Relaxed surfaces of N11Ni34Zn12 (P4/mmm)

Miller indices refer to the conventional cell with roughly a = 7.4 Å, c = 11.1 Å. A slab's termination, or an adsorbate's site, needn't be the most stable one. Unless it was free, the lattice is the bulk crystal's, which may come from another functional.

A (001) slab (N11Ni34Zn12), relaxed in RPBE with the first 19 atoms held:
57
Lattice="7.5188 0 0 0 7.5188 0 0 0 23.5281" pbc="T T F"
Ni 3.759 0 10.798
Zn 1.791 1.791 10.757
Zn 5.728 1.791 10.757
Ni 0 3.759 10.798
Ni 3.759 3.759 10.788
Zn 1.791 5.728 10.757
Zn 5.728 5.728 10.757
N 0 0 12.711
Ni 1.859 0 12.68
N 3.759 0 12.702
Ni 5.66 0 12.68
Ni 0 1.859 12.68
Ni 3.759 1.877 12.7
N 0 3.759 12.702
Ni 1.877 3.759 12.7
N 3.759 3.759 12.688
Ni 5.642 3.759 12.7
Ni 3.759 5.642 12.7
Ni 0 5.66 12.68
Ni 3.759 0 7.05
Zn 1.861 1.861 7.004
Zn 5.658 1.861 7.004
Ni 0 3.759 7.05
Zn 1.861 5.658 7.004
Zn 5.658 5.658 7.004
Ni 3.759 3.759 7.061
Ni 1.818 0 8.833
Ni 5.701 0 8.833
Ni 0 1.818 8.833
Ni 0 5.701 8.833
N 3.759 0 8.887
Ni 3.759 1.863 8.927
N 0 3.759 8.887
Ni 1.863 3.759 8.927
N 3.759 3.759 8.908
Ni 5.656 3.759 8.927
Ni 3.759 5.656 8.927
Ni 0 0 14.607
Ni 3.759 0 14.616
Zn 1.879 1.879 14.608
Zn 5.64 1.879 14.608
Ni 0 3.759 14.616
Ni 3.759 3.759 14.606
Zn 1.879 5.64 14.608
Zn 5.64 5.64 14.608
Ni 1.878 0 16.427
Ni 5.641 0 16.427
Ni 0 1.878 16.427
Ni 3.759 1.88 16.411
Ni 1.88 3.759 16.411
Ni 5.639 3.759 16.411
Ni 0 5.641 16.427
Ni 3.759 5.639 16.411
N 0 0 16.597
N 3.759 0 16.575
N 0 3.759 16.575
N 3.759 3.759 16.573

A (001) slab with CO2H added as an adsorbate (CHN11Ni34O2Zn12), relaxed in RPBE with the first 39 atoms held:
61
Lattice="7.5188 0 0 0 7.5188 0 0 0 23.5281" pbc="T T F"
N 0 0 5.681
N 3.759 0 5.703
N 0 3.759 5.703
N 3.759 3.759 5.705
Ni 1.878 0 5.851
Ni 5.641 0 5.851
Ni 0 1.878 5.851
Ni 3.759 1.88 5.867
Ni 1.88 3.759 5.867
Ni 5.639 3.759 5.867
Ni 0 5.641 5.851
Ni 3.759 5.639 5.867
Ni 0 0 7.671
Ni 3.759 0 7.662
Zn 1.879 1.879 7.67
Zn 5.64 1.879 7.67
Ni 0 3.759 7.662
Ni 3.759 3.759 7.672
Zn 1.879 5.64 7.67
Zn 5.64 5.64 7.67
N 0 0 9.567
Ni 1.859 0 9.598
N 3.759 0 9.576
Ni 5.66 0 9.598
Ni 0 1.859 9.598
Ni 3.759 1.877 9.578
N 0 3.759 9.576
Ni 1.877 3.759 9.578
N 3.759 3.759 9.59
Ni 5.642 3.759 9.578
Ni 3.759 5.642 9.578
Ni 0 5.66 9.598
Ni 3.759 0 11.48
Zn 1.791 1.791 11.522
Zn 5.728 1.791 11.522
Ni 0 3.759 11.48
Ni 3.759 3.759 11.49
Zn 1.791 5.728 11.522
Zn 5.728 5.728 11.522
Ni 3.773 1.853 13.13
Ni 1.882 3.814 13.34
Ni 7.503 1.843 13.398
N 0.005 3.765 13.389
N 3.767 3.764 13.432
Ni 5.645 3.814 13.433
Ni 7.494 5.707 13.402
Ni 1.812 7.5 13.408
N 3.742 7.508 13.379
Ni 5.678 7.51 13.414
Ni 3.801 5.652 13.679
Ni 3.718 0.354 15.191
Ni 3.665 3.174 15.194
Zn 1.791 5.728 15.211
Zn 1.612 1.749 15.318
Zn 5.808 1.815 15.271
Ni 0.061 3.821 15.278
Zn 5.757 5.95 15.331
C 7.14 4.355 17.031
O 6.293 5.301 17.211
O 0.113 3.798 18.166
H 7.211 4.262 18.925

A (001) slab with CO2H added as an adsorbate (CHN11Ni34O2Zn12), relaxed in RPBE with the first 39 atoms held:
61
Lattice="7.5188 0 0 0 7.5188 0 0 0 23.5281" pbc="T T F"
N 0 0 5.681
N 3.759 0 5.703
N 0 3.759 5.703
N 3.759 3.759 5.705
Ni 1.878 0 5.851
Ni 5.641 0 5.851
Ni 0 1.878 5.851
Ni 3.759 1.88 5.867
Ni 1.88 3.759 5.867
Ni 5.639 3.759 5.867
Ni 0 5.641 5.851
Ni 3.759 5.639 5.867
Ni 0 0 7.671
Ni 3.759 0 7.662
Zn 1.879 1.879 7.67
Zn 5.64 1.879 7.67
Ni 0 3.759 7.662
Ni 3.759 3.759 7.672
Zn 1.879 5.64 7.67
Zn 5.64 5.64 7.67
N 0 0 9.567
Ni 1.859 0 9.598
N 3.759 0 9.576
Ni 5.66 0 9.598
Ni 0 1.859 9.598
Ni 3.759 1.877 9.578
N 0 3.759 9.576
Ni 1.877 3.759 9.578
N 3.759 3.759 9.59
Ni 5.642 3.759 9.578
Ni 3.759 5.642 9.578
Ni 0 5.66 9.598
Ni 3.759 0 11.48
Zn 1.791 1.791 11.522
Zn 5.728 1.791 11.522
Ni 0 3.759 11.48
Ni 3.759 3.759 11.49
Zn 1.791 5.728 11.522
Zn 5.728 5.728 11.522
Ni 3.759 1.855 13.221
Ni 0 1.867 13.343
N 3.759 3.748 13.437
N 0 3.814 13.374
Ni 1.872 3.802 13.374
Ni 5.647 3.802 13.374
Ni 0 5.734 13.412
Ni 1.832 7.516 13.401
N 3.759 7.514 13.432
Ni 5.687 7.516 13.401
Ni 3.759 5.649 13.497
Zn 1.665 1.838 15.134
Zn 5.853 1.838 15.134
Ni 0 3.838 15.208
Zn 1.815 5.733 15.217
Zn 5.704 5.733 15.217
Ni 3.759 0.231 15.256
Ni 3.759 3.273 15.318
C 3.759 2.364 16.988
O 3.759 1.079 17.094
O 3.759 3.027 18.175
H 3.759 2.344 18.883

A (001) slab with CO2H added as an adsorbate (CHN11Ni34O2Zn12), relaxed in RPBE with the first 39 atoms held:
61
Lattice="7.5188 0 0 0 7.5188 0 0 0 23.5281" pbc="T T F"
N 0 0 5.681
N 3.759 0 5.703
N 0 3.759 5.703
N 3.759 3.759 5.705
Ni 1.878 0 5.851
Ni 5.641 0 5.851
Ni 0 1.878 5.851
Ni 3.759 1.88 5.867
Ni 1.88 3.759 5.867
Ni 5.639 3.759 5.867
Ni 0 5.641 5.851
Ni 3.759 5.639 5.867
Ni 0 0 7.671
Ni 3.759 0 7.662
Zn 1.879 1.879 7.67
Zn 5.64 1.879 7.67
Ni 0 3.759 7.662
Ni 3.759 3.759 7.672
Zn 1.879 5.64 7.67
Zn 5.64 5.64 7.67
N 0 0 9.567
Ni 1.859 0 9.598
N 3.759 0 9.576
Ni 5.66 0 9.598
Ni 0 1.859 9.598
Ni 3.759 1.877 9.578
N 0 3.759 9.576
Ni 1.877 3.759 9.578
N 3.759 3.759 9.59
Ni 5.642 3.759 9.578
Ni 3.759 5.642 9.578
Ni 0 5.66 9.598
Ni 3.759 0 11.48
Zn 1.791 1.791 11.522
Zn 5.728 1.791 11.522
Ni 0 3.759 11.48
Ni 3.759 3.759 11.49
Zn 1.791 5.728 11.522
Zn 5.728 5.728 11.522
Ni 1.867 3.76 13.228
Ni 1.859 0 13.334
N 3.803 0 13.365
Ni 5.73 0 13.394
Ni 7.507 1.841 13.396
Ni 3.803 1.871 13.365
N 0.007 3.759 13.446
N 3.757 3.759 13.448
Ni 3.803 5.647 13.365
Ni 7.507 5.678 13.396
Ni 5.656 3.759 13.545
Zn 1.824 1.682 15.115
Zn 1.823 5.837 15.114
Ni 3.812 0 15.199
Zn 5.726 1.773 15.208
Zn 5.725 5.745 15.208
Ni 0.28 3.759 15.281
Ni 3.386 3.76 15.284
O 0.682 3.759 17.205
O 2.987 3.76 17.198
C 1.837 3.76 17.746
H 1.84 3.761 18.853

A (001) slab with CO2H added as an adsorbate (CHN11Ni34O2Zn12), relaxed in RPBE with the first 39 atoms held:
61
Lattice="7.5188 0 0 0 7.5188 0 0 0 23.5281" pbc="T T F"
N 0 0 5.681
N 3.759 0 5.703
N 0 3.759 5.703
N 3.759 3.759 5.705
Ni 1.878 0 5.851
Ni 5.641 0 5.851
Ni 0 1.878 5.851
Ni 3.759 1.88 5.867
Ni 1.88 3.759 5.867
Ni 5.639 3.759 5.867
Ni 0 5.641 5.851
Ni 3.759 5.639 5.867
Ni 0 0 7.671
Ni 3.759 0 7.662
Zn 1.879 1.879 7.67
Zn 5.64 1.879 7.67
Ni 0 3.759 7.662
Ni 3.759 3.759 7.672
Zn 1.879 5.64 7.67
Zn 5.64 5.64 7.67
N 0 0 9.567
Ni 1.859 0 9.598
N 3.759 0 9.576
Ni 5.66 0 9.598
Ni 0 1.859 9.598
Ni 3.759 1.877 9.578
N 0 3.759 9.576
Ni 1.877 3.759 9.578
N 3.759 3.759 9.59
Ni 5.642 3.759 9.578
Ni 3.759 5.642 9.578
Ni 0 5.66 9.598
Ni 3.759 0 11.48
Zn 1.791 1.791 11.522
Zn 5.728 1.791 11.522
Ni 0 3.759 11.48
Ni 3.759 3.759 11.49
Zn 1.791 5.728 11.522
Zn 5.728 5.728 11.522
Ni 3.766 5.667 13.138
Ni 1.809 0.012 13.372
N 3.749 0.016 13.372
Ni 5.678 0.02 13.408
Ni 7.502 1.812 13.404
Ni 1.871 3.706 13.353
Ni 5.64 3.702 13.429
N 7.516 3.747 13.43
N 3.758 3.756 13.419
Ni 7.495 5.671 13.399
Ni 3.814 1.871 13.664
Zn 1.801 1.739 15.188
Ni 3.662 4.304 15.192
Zn 5.753 5.723 15.219
Ni 3.69 7.204 15.183
Zn 5.806 1.64 15.311
Ni 0.041 3.713 15.274
Zn 1.643 5.786 15.271
O 7.428 3.58 17.222
O 5.939 1.845 17.324
C 6.689 2.743 17.828
H 6.703 2.801 18.933
